Relaxed surfaces of MoTa8GeGa2 (Cccm)

Miller indices refer to the conventional cell with roughly a = 7.2 Å, b = 21.8 Å, c = 5.1 Å. A slab's termination, or an adsorbate's site, needn't be the most stable one. Unless it was free, the lattice is the bulk crystal's, which may come from another functional.

A (010) slab (4 Ga, 2 Ge, 2 Mo and 16 Ta atoms), relaxed in r2SCAN with the first 8 atoms held:
24
Lattice="5.1241 0 0 0 7.2619 0 0 0 24.9003" pbc="T T F"
Ga 2.562 1.841 11.096
Ga 0 5.421 11.096
Ta 0 0.944 12.023
Ta 2.562 6.318 12.023
Mo 1.281 3.631 12.898
Mo 3.843 3.631 12.898
Ta 2.562 0.944 13.773
Ta 0 6.318 13.773
Ge 0 1.964 7.72
Ge 2.562 5.298 7.72
Ta 2.562 2.589 8.348
Ta 0 4.673 8.348
Ta 1.281 0 9.222
Ta 3.843 0 9.222
Ta 0 2.827 10.261
Ta 2.562 4.435 10.261
Ga 0 1.883 14.636
Ga 2.562 5.379 14.636
Ta 2.562 2.742 15.806
Ta 0 4.52 15.806
Ta 1.281 0 16.357
Ta 3.843 0 16.357
Ta 0 2.408 17.289
Ta 2.562 4.854 17.289

A (010) slab (4 Ga, 2 Ge, 2 Mo and 16 Ta atoms), relaxed in r2SCAN:
24
Lattice="5.1241 0 0 0 7.2619 0 0 0 25.7959" pbc="T T F"
Ge 2.562 1.765 7.69
Ta 0 1.212 8.397
Ta 2.562 6.258 8.478
Ta 1.282 3.612 9.359
Ta 3.842 3.612 9.359
Ta 0 6.404 10.059
Ta 2.562 0.806 10.237
Ga 0 1.761 11.144
Ga 2.562 5.453 11.179
Ta 2.562 2.729 11.977
Ta 0 4.542 11.964
Mo 1.281 7.236 12.898
Mo 3.843 7.236 12.898
Ta 0 2.729 13.819
Ta 2.562 4.542 13.832
Ga 0 5.453 14.617
Ga 2.562 1.761 14.651
Ta 0 0.806 15.559
Ta 2.562 6.404 15.737
Ta 1.28 3.612 16.437
Ta 3.845 3.612 16.437
Ta 0 6.258 17.318
Ta 2.562 1.212 17.399
Ge 0 1.765 18.106

A (331) slab (20 Ga, 10 Ge, 10 Mo and 80 Ta atoms), relaxed in r2SCAN:
120
Lattice="11.485 0 0 2.2958 16.8456 0 0 0 24.4125" pbc="T T F"
Ta 2.581 1.629 7.708
Ta 2.325 8.345 7.733
Ta 11.741 12.836 7.733
Ta 6.954 13.919 7.708
Ta 7.308 7.245 7.782
Mo 9.108 2.937 7.896
Ta 6.208 4.488 8.037
Ta 4.838 9.846 8.032
Ta 9.414 15.446 8.045
Ta 3.885 15.781 8.033
Ga 6.79 1.439 8.069
Ge 3.44 4.27 8.107
Ta 11.679 4.335 8.073
Ga 11.281 7.112 8.113
Ga 8.019 9.887 8.138
Ta 10.773 10.081 8.084
Ge 4.53 12.596 8.141
Ga 12.564 15.497 8.087
Ta 11.621 1.333 8.621
Ta 4.752 6.924 8.581
Ta 2.176 10.808 8.621
Ta 6.754 16.414 8.597
Mo 9.129 5.224 8.724
Ta 9.295 12.51 8.652
Ta 9.191 0.76 9.549
Ta 4.563 2.056 9.6
Ta 2.332 6.335 9.62
Ta 2.251 13.273 9.616
Mo 9.114 7.695 9.69
Ta 6.942 11.934 9.667
Ta 1.671 3.292 10.001
Ta 7.447 3.319 10.037
Ta 6.26 8.885 10.037
Ta 5.146 14.525 10.015
Ta 10.845 14.495 10.029
Ta 12.028 8.928 10.069
Ge 2.31 0.484 10.214
Ga 6.888 6.096 10.223
Ge 3.414 8.864 10.217
Ga 11.462 11.712 10.242
Ga 8.007 14.467 10.239
Ga 10.318 3.249 10.266
Ta 6.892 0.155 10.588
Ta 4.651 4.428 10.617
Ta 11.49 5.78 10.636
Ta 4.607 11.385 10.638
Ta 2.377 15.676 10.583
Mo 9.264 10.053 10.65
Ta 11.474 1.146 11.674
Ta 9.173 5.402 11.677
Ta 4.548 6.765 11.655
Ta 2.28 11 11.696
Mo 9.151 12.393 11.682
Ta 6.901 16.615 11.66
Ga 5.737 2.3 12.205
Ta 8.547 2.255 12.217
Ta 2.914 2.373 12.201
Ge 2.299 5.126 12.206
Ta 1.683 7.878 12.211
Ta 7.535 7.996 12.196
Ga 10.346 7.951 12.207
Ga 6.914 10.725 12.235
Ge 3.447 13.548 12.206
Ta 6.273 13.476 12.22
Ta 12.105 13.621 12.192
Ga 11.465 16.371 12.178
Ta 6.91 4.85 12.735
Ta 4.609 9.106 12.738
Mo 9.227 14.704 12.731
Ta 4.613 16.097 12.716
Ta 11.534 3.486 12.757
Ta 11.477 10.482 12.752
Mo 6.819 0.198 13.762
Ta 4.593 4.471 13.777
Ta 11.432 5.823 13.795
Ta 9.19 10.096 13.825
Ta 4.516 11.421 13.829
Ta 2.287 15.712 13.774
Ga 5.764 7.002 14.146
Ge 1.183 1.387 14.196
Ga 9.194 4.155 14.19
Ge 2.287 9.767 14.199
Ga 10.371 12.63 14.173
Ga 6.916 15.385 14.171
Ta 4.055 1.323 14.343
Ta 9.822 1.366 14.375
Ta 8.635 6.932 14.376
Ta 2.926 6.959 14.412
Ta 1.748 12.572 14.398
Ta 7.533 12.602 14.383
Mo 6.969 2.556 14.722
Ta 11.436 15.163 14.745
Ta 2.265 3.917 14.792
Ta 11.519 8.195 14.813
Ta 4.642 13.824 14.797
Ta 6.891 9.491 14.863
Mo 6.954 5.027 15.689
Ta 11.33 3.327 15.831
Ta 4.462 8.919 15.791
Ta 11.625 10.683 15.815
Ta 9.083 14.587 15.761
Ta 4.717 16.289 15.791
Ta 5.309 0.17 16.329
Ga 8.063 0.364 16.274
Ga 4.801 3.139 16.299
Ta 4.404 5.916 16.339
Ge 1.157 5.981 16.305
Ga 9.292 8.812 16.343
Ga 5.814 11.599 16.325
Ge 2.364 14.5 16.271
Ta 11.245 0.405 16.38
Ta 9.875 5.763 16.375
Ta 3.009 11.316 16.379
Ta 8.964 11.651 16.368
Mo 6.974 7.314 16.516
Ta 8.774 3.006 16.63
Ta 2.272 1.906 16.68
Ta 2.016 8.622 16.704
Ta 11.424 13.178 16.704
Ta 6.637 14.26 16.679

A (191) slab (20 Ga, 10 Ge, 10 Mo and 80 Ta atoms), relaxed in r2SCAN:
120
Lattice="8.8877 0 0 -0.0375 21.7643 0 0 0 24.3786" pbc="T T F"
Ta 0.986 0.717 7.658
Ta 5.41 2.929 7.661
Ta 0.938 8.042 7.701
Ta 5.392 10.256 7.722
Ta 1.007 15.139 7.811
Mo 5.178 17.33 7.907
Ta 6.354 0.196 7.997
Ta 1.882 3.438 7.984
Ta 6.359 7.505 8.001
Ta 1.95 17.946 8.041
Ge 4.396 5.526 8.096
Ge 8.824 5.451 8.079
Ta 1.918 10.786 8.076
Ga 8.783 12.651 8.121
Ga 4.194 12.773 8.107
Ta 6.31 14.606 8.097
Ga 4.297 19.939 8.05
Ga 8.789 19.878 8.082
Ta 3.699 1.128 8.573
Ta 8.132 2.512 8.558
Ta 3.706 8.409 8.588
Ta 8.128 9.82 8.624
Ta 8.165 17.002 8.606
Mo 3.738 15.578 8.724
Ta 6.615 18.95 9.547
Ta 6.654 4.52 9.575
Ta 2.2 6.432 9.567
Ta 2.186 20.887 9.581
Ta 6.667 11.765 9.667
Mo 2.158 13.664 9.693
Ta 8.084 0.018 9.974
Ta 3.647 3.63 9.966
Ta 8.074 7.301 9.996
Ta 8.083 14.533 10.041
Ta 3.636 10.874 10.054
Ta 3.628 18.099 10.053
Ge 1.456 1.781 10.169
Ge 5.889 1.863 10.173
Ga 1.429 9.075 10.216
Ga 5.904 9.12 10.225
Ga 1.449 16.3 10.243
Ga 5.909 16.332 10.276
Ta 0.801 4.49 10.55
Ta 5.226 6.425 10.611
Mo 0.778 11.745 10.643
Ta 5.18 13.637 10.63
Ta 0.753 18.998 10.615
Ta 5.203 20.896 10.554
Ta 3.684 0.915 11.62
Ta 8.117 2.745 11.595
Ta 3.675 8.157 11.657
Mo 8.1 9.998 11.664
Ta 3.664 15.394 11.712
Ta 8.109 17.262 11.695
Ta 5.18 3.722 12.169
Ga 2.973 5.474 12.163
Ga 7.399 5.454 12.159
Ta 0.726 7.191 12.164
Ta 5.182 10.968 12.214
Ga 2.936 12.684 12.216
Ga 7.397 12.704 12.219
Ta 0.729 14.436 12.21
Ta 5.164 18.239 12.214
Ge 2.936 19.961 12.189
Ge 7.379 19.961 12.189
Ta 0.707 21.684 12.165
Ta 6.687 0.897 12.683
Ta 2.244 2.765 12.666
Mo 6.697 8.16 12.714
Ta 2.233 10.001 12.721
Ta 6.679 15.413 12.784
Ta 2.224 17.243 12.758
Ta 0.728 4.521 13.749
Mo 5.131 6.414 13.736
Ta 0.682 11.733 13.768
Ta 5.108 13.668 13.829
Ta 0.668 19.026 13.825
Ta 5.118 20.924 13.763
Ga -0.001 1.827 14.103
Ga 4.459 1.858 14.135
Ga 0.005 9.038 14.154
Ga 4.479 9.084 14.162
Ge 0.02 16.295 14.206
Ge 4.452 16.378 14.21
Ta 2.281 0.06 14.325
Ta 6.713 3.625 14.338
Ta 2.272 7.284 14.324
Ta 6.723 10.857 14.382
Ta 2.261 14.528 14.412
Ta 6.712 18.141 14.404
Mo 3.751 4.494 14.685
Ta 8.129 6.394 14.712
Ta 3.709 11.726 14.812
Ta 8.143 13.638 14.804
Ta 3.685 19.036 14.798
Ta 8.144 20.973 14.831
Mo 2.17 2.58 15.654
Ta 6.631 1.156 15.773
Ta 6.669 8.338 15.754
Ta 2.202 9.749 15.791
Ta 6.664 15.647 15.82
Ta 2.209 17.03 15.806
Ta 3.958 0.212 16.337
Ta 8.486 3.552 16.282
Ga 1.714 5.385 16.272
Ga 6.013 5.507 16.258
Ta 3.991 7.372 16.302
Ge 1.512 12.632 16.282
Ge 5.973 12.707 16.3
Ga 1.574 19.984 16.328
Ga 5.97 20.044 16.297
Ta 8.438 10.653 16.378
Ta 4.026 14.72 16.395
Ta 8.442 17.962 16.381
Mo 0.731 0.829 16.472
Ta 4.901 3.019 16.568
Ta 0.516 7.903 16.656
Ta 4.971 10.116 16.678
Ta 0.499 15.229 16.717
Ta 4.923 17.441 16.72

A (130) slab (8 Ga, 4 Ge, 4 Mo and 32 Ta atoms), relaxed in r2SCAN with the first 21 atoms held:
48
Lattice="5.1241 0 0 0 15.407 0 0 0 25.1475" pbc="T T F"
Ga 0 2.59 11.288
Mo 1.281 5.13 11.28
Mo 3.843 5.13 11.28
Ga 0 7.67 11.272
Ta 1.281 10.276 11.269
Ta 3.843 10.276 11.269
Ge 0 12.833 11.28
Ta 1.281 15.391 11.291
Ta 3.843 15.391 11.291
Ta 2.562 2.571 12.539
Ta 2.562 7.648 12.562
Ta 2.562 12.872 12.586
Ta 0 3.871 13.838
Ga 2.562 5.121 13.82
Ta 0 6.411 13.798
Ta 0 14.095 13.808
Ge 2.562 15.401 13.848
Ta 0 1.299 13.887
Ta 0 8.983 13.897
Ga 2.562 10.273 13.876
Ta 0 11.523 13.857
Ta 2.562 7.711 7.519
Ga 2.562 5.154 8.691
Ge 2.562 10.223 8.687
Ga 2.562 15.401 8.746
Ta 0 6.435 8.778
Ta 0 8.902 8.754
Ta 0 1.28 8.873
Ta 0 3.873 8.932
Ta 0 11.545 8.9
Ta 0 14.112 8.874
Ta 2.562 2.58 9.822
Ta 2.562 12.81 9.797
Ta 2.562 7.681 9.991
Ta 2.562 2.565 15.335
Ta 2.562 7.633 15.268
Ta 2.562 12.912 15.261
Mo 1.258 10.268 16.227
Mo 3.866 10.268 16.227
Ta 1.302 0.028 16.289
Ta 3.822 0.028 16.289
Ta 1.303 5.13 16.282
Ta 3.822 5.13 16.282
Ge 0 2.59 16.377
Ga 0 7.698 16.508
Ga 0 12.844 16.509
Ta 2.562 8.611 17.699
Ta 2.562 11.908 17.698

A (031) slab (20 Ga, 10 Ge, 10 Mo and 80 Ta atoms), relaxed in r2SCAN:
120
Lattice="7.2619 0 0 0 26.6682 0 0 0 24.3596" pbc="T T F"
Ta 6.582 0.505 7.683
Ta 4.399 4.987 7.692
Ta 6.49 9.392 7.711
Ta 4.311 13.839 7.683
Ta 6.493 18.321 7.692
Ta 4.403 22.726 7.711
Ta 7.108 4.041 8.014
Ta 7.037 12.888 7.994
Ta 3.785 17.375 8.014
Ta 3.856 26.223 7.994
Ge 1.888 1.545 8.084
Ga 1.857 6.064 8.103
Ga 1.826 10.458 8.071
Ge 1.743 14.879 8.084
Ga 1.774 19.398 8.103
Ga 1.805 23.792 8.071
Mo 3.768 8.445 8.199
Mo 7.125 21.779 8.199
Ta 4.752 2.233 8.57
Ta 4.71 11.091 8.607
Ta 6.14 15.567 8.57
Ta 6.183 24.425 8.607
Ta 6.169 6.672 8.659
Ta 4.724 20.006 8.659
Ta 2.782 3.746 9.571
Ta 0.881 8.174 9.579
Ta 2.762 12.6 9.61
Ta 0.849 17.08 9.571
Ta 2.75 21.508 9.579
Ta 0.869 25.934 9.61
Ta 7.259 2.289 9.96
Ta 7.238 11.19 10.006
Ta 3.634 15.624 9.96
Ta 3.654 24.524 10.006
Mo 3.69 6.735 10.05
Mo 7.203 20.069 10.05
Ge 5.492 0.039 10.184
Ga 5.416 4.492 10.197
Ga 5.507 8.935 10.229
Ge 5.401 13.373 10.184
Ga 5.476 17.826 10.197
Ga 5.386 22.269 10.229
Ta 2.81 0.716 10.586
Ta 0.874 5.178 10.58
Ta 2.794 9.592 10.581
Ta 0.821 14.05 10.586
Ta 2.757 18.512 10.58
Ta 0.837 22.926 10.581
Ta 4.543 2.279 11.637
Ta 6.35 15.613 11.637
Ta 6.398 6.702 11.672
Ta 4.509 11.156 11.665
Ta 4.495 20.036 11.672
Ta 6.383 24.49 11.665
Ta 0.091 0.778 12.159
Ga 1.853 3.009 12.178
Mo 3.574 5.211 12.18
Ga 1.853 7.414 12.181
Ta 0.091 9.645 12.201
Ge 1.815 11.878 12.18
Ta 3.54 14.112 12.159
Ga 1.778 16.343 12.178
Mo 0.057 18.545 12.18
Ga 1.778 20.748 12.181
Ta 3.54 22.979 12.201
Ge 1.815 25.213 12.18
Ta 6.398 3.721 12.688
Ta 4.543 8.144 12.723
Ta 6.383 12.601 12.694
Ta 4.495 17.055 12.688
Ta 6.35 21.478 12.723
Ta 4.509 25.935 12.694
Ta 2.794 0.831 13.779
Ta 0.874 5.244 13.78
Ta 2.81 9.707 13.774
Ta 0.837 14.165 13.779
Ta 2.757 18.579 13.78
Ta 0.821 23.041 13.774
Ga 5.507 1.488 14.131
Ga 5.386 14.822 14.131
Ga 5.416 5.93 14.162
Ge 5.492 10.384 14.175
Ga 5.476 19.265 14.162
Ge 5.401 23.718 14.175
Mo 3.69 3.688 14.309
Mo 7.203 17.022 14.309
Ta 7.259 8.133 14.399
Ta 3.654 12.567 14.354
Ta 3.634 21.467 14.399
Ta 7.238 25.901 14.354
Ta 0.881 2.249 14.78
Ta 2.782 6.677 14.789
Ta 0.869 11.157 14.75
Ta 2.75 15.583 14.78
Ta 0.849 20.011 14.789
Ta 2.762 24.491 14.75
Ta 6.169 3.751 15.701
Ta 4.724 17.085 15.701
Ta 4.752 8.19 15.79
Ta 6.183 12.666 15.753
Ta 6.14 21.524 15.79
Ta 4.71 26 15.753
Mo 3.768 1.977 16.161
Mo 7.125 15.312 16.161
Ga 1.857 4.359 16.257
Ta 7.108 6.382 16.345
Ge 1.888 8.877 16.275
Ga 1.805 13.299 16.289
Ga 1.774 17.693 16.257
Ta 3.785 19.716 16.345
Ge 1.743 22.212 16.275
Ga 1.826 26.633 16.289
Ta 3.856 10.868 16.365
Ta 7.037 24.202 16.365
Ta 6.49 1.031 16.649
Ta 4.403 14.365 16.649
Ta 4.399 5.436 16.668
Ta 6.582 9.918 16.677
Ta 6.493 18.77 16.668
Ta 4.311 23.252 16.677

A (101) slab (20 Ga, 10 Ge, 10 Mo and 80 Ta atoms), relaxed in r2SCAN:
120
Lattice="8.8877 0 0 0 21.7918 0 0 0 24.3701" pbc="T T F"
Ta 5.394 0.723 7.714
Ta 0.961 2.876 7.728
Ta 5.405 8.02 7.728
Ta 0.95 10.173 7.714
Ta 5.43 15.266 7.681
Ta 0.986 17.421 7.681
Ta 6.371 3.422 7.971
Ta 1.927 7.474 7.971
Ta 1.91 14.687 8.043
Ta 6.354 18.001 8.043
Ge 4.412 5.413 8.091
Ge 8.856 5.483 8.091
Ga 4.349 12.678 8.067
Ga 8.755 12.703 8.114
Ga 4.311 19.985 8.114
Ga 8.793 20.01 8.067
Mo 1.935 0.151 8.209
Mo 6.379 10.745 8.209
Ta 8.157 1.091 8.604
Ta 3.726 2.538 8.626
Ta 8.17 8.358 8.626
Ta 3.713 9.805 8.604
Ta 8.141 15.634 8.609
Ta 3.697 17.054 8.609
Ta 2.24 4.502 9.57
Ta 6.684 6.394 9.57
Ta 2.209 11.757 9.616
Ta 6.627 13.656 9.598
Ta 2.183 19.032 9.598
Ta 6.653 20.931 9.616
Mo 3.656 0.051 10.039
Ta 8.072 3.627 9.986
Ta 3.628 7.269 9.986
Mo 8.1 10.845 10.039
Ta 3.647 14.555 10.004
Ta 8.091 18.133 10.004
Ga 5.897 1.784 10.202
Ga 1.442 1.884 10.226
Ga 5.886 9.012 10.226
Ga 1.453 9.112 10.202
Ge 5.893 16.314 10.201
Ge 1.449 16.373 10.201
Ta 5.215 4.489 10.61
Ta 0.771 6.407 10.61
Ta 5.221 11.711 10.57
Ta 0.766 13.653 10.591
Ta 5.21 19.034 10.591
Ta 0.778 20.976 10.57
Ta 8.126 15.417 11.642
Ta 3.682 17.27 11.642
Ta 8.101 0.882 11.665
Ta 3.669 2.746 11.681
Ta 8.112 8.149 11.681
Ta 3.658 10.014 11.665
Ta 0.726 3.739 12.185
Ge 2.948 5.448 12.185
Ge 7.392 5.448 12.185
Ta 5.17 7.156 12.185
Mo 0.726 10.966 12.185
Ga 2.934 12.7 12.203
Ga 7.406 12.7 12.167
Ta 5.17 14.463 12.185
Ta 0.726 18.225 12.185
Ga 2.962 19.988 12.167
Ga 7.378 19.988 12.203
Mo 5.17 21.722 12.185
Ta 2.238 0.882 12.705
Ta 6.671 2.746 12.69
Ta 2.227 8.149 12.69
Ta 6.682 10.014 12.705
Ta 2.214 15.417 12.728
Ta 6.658 17.27 12.728
Ta 5.125 4.489 13.76
Ta 0.681 6.407 13.76
Ta 5.118 11.711 13.801
Ta 0.686 13.653 13.78
Ta 5.13 19.034 13.78
Ta 0.675 20.976 13.801
Ga 0.01 1.884 14.144
Ga 4.454 9.012 14.144
Ga 4.443 1.784 14.168
Ga 8.887 9.112 14.168
Ge 4.447 16.314 14.169
Ge 0.003 16.373 14.169
Mo 6.684 0.051 14.331
Mo 2.24 10.845 14.331
Ta 2.268 3.627 14.384
Ta 6.712 7.269 14.384
Ta 6.693 14.555 14.366
Ta 2.249 18.133 14.366
Ta 8.1 4.502 14.8
Ta 3.656 6.394 14.8
Ta 8.131 11.757 14.754
Ta 3.713 13.656 14.772
Ta 8.157 19.032 14.772
Ta 3.687 20.931 14.754
Ta 6.614 2.538 15.744
Ta 2.17 8.358 15.744
Ta 2.183 1.091 15.766
Ta 6.627 9.805 15.766
Ta 2.199 15.634 15.761
Ta 6.643 17.054 15.761
Mo 8.405 0.151 16.161
Mo 3.961 10.745 16.161
Ge 5.928 5.413 16.28
Ge 1.484 5.483 16.28
Ga 1.585 12.703 16.256
Ga 5.991 12.678 16.303
Ta 8.43 14.687 16.327
Ta 3.986 18.001 16.327
Ga 1.547 20.01 16.303
Ga 6.029 19.985 16.256
Ta 3.969 3.422 16.399
Ta 8.413 7.474 16.399
Ta 0.491 2.876 16.642
Ta 4.935 8.02 16.642
Ta 4.946 0.723 16.656
Ta 0.502 10.173 16.656
Ta 4.91 15.266 16.689
Ta 0.466 17.421 16.689

A (041) slab (12 Ga, 6 Ge, 6 Mo and 48 Ta atoms), relaxed in r2SCAN with the first 27 atoms held:
72
Lattice="7.2619 0 0 3.631 14.9582 0 0 0 26.0808" pbc="T T F"
Ta 2.712 1.127 11.149
Ge 5.446 4.884 11.166
Ta 8.181 8.641 11.183
Ta 3.631 7.073 11.466
Ta 8.126 5.536 11.779
Ga 5.472 9.295 11.798
Ta 9.949 13 11.765
Mo 7.262 11.485 12.099
Ta 4.495 2.476 12.418
Ta 2.687 9.971 12.433
Ga 5.472 13.675 12.4
Ta 7.262 0.939 12.731
Ge 1.815 3.129 13.032
Ta 6.343 6.886 13.049
Ta 8.181 14.329 13.015
Ta 3.631 5.318 13.333
Ta 6.397 3.781 13.646
Ta 4.575 11.245 13.631
Ga 9.052 7.54 13.664
Mo 7.262 9.73 13.965
Ta 2.766 0.721 14.285
Ta 4.575 8.215 14.299
Ga 9.052 11.92 14.266
Ta 3.631 14.142 14.598
Ge 5.446 1.373 14.898
Ta 8.181 5.131 14.915
Ta 6.343 12.574 14.882
Ta 7.965 11.818 7.663
Ta 3.382 10.938 7.842
Ga 5.428 12.892 8.14
Ta 8.529 9.116 8.196
Ta 6.493 1.325 8.269
Mo 3.728 0.279 8.595
Ga 1.832 2.303 8.745
Ta 4.353 5.758 8.826
Ta 9.769 13.428 8.775
Ta 7.069 4.707 8.975
Ta 6.439 10.28 9.323
Ta 4.675 2.856 9.365
Ge 1.778 6.646 9.403
Ta 3.639 8.959 9.596
Ta 6.24 7.252 9.948
Ta 4.488 14.768 9.91
Ga 9.027 11.054 10.057
Mo 7.291 13.288 10.14
Ta 4.501 11.656 10.473
Ta 2.774 4.216 10.573
Ga 5.46 0.488 10.656
Ta 7.239 2.759 10.753
Ta 3.661 3.499 15.307
Ga 5.434 5.774 15.411
Ta 0.859 2.024 15.511
Ta 2.769 9.551 15.568
Mo 7.225 7.931 15.926
Ga 5.49 10.167 16.025
Ta 8.253 13.976 16.136
Ta 2.763 6.44 16.177
Ta 3.672 12.276 16.465
Ge 5.467 14.549 16.649
Ta 6.223 3.412 16.698
Ta 8.093 10.892 16.745
Ta 3.777 1.557 17.071
Ta 6.526 0.427 17.281
Ga 1.802 3.952 17.323
Ta 4.742 7.8 17.287
Mo 7.187 5.989 17.463
Ta 4.406 4.929 17.789
Ga 9.09 8.366 17.901
Ta 6.079 12.118 17.908
Ta 3.834 10.345 18.255
Ta 6.525 9.396 18.434
Ge 9.127 12.782 18.371
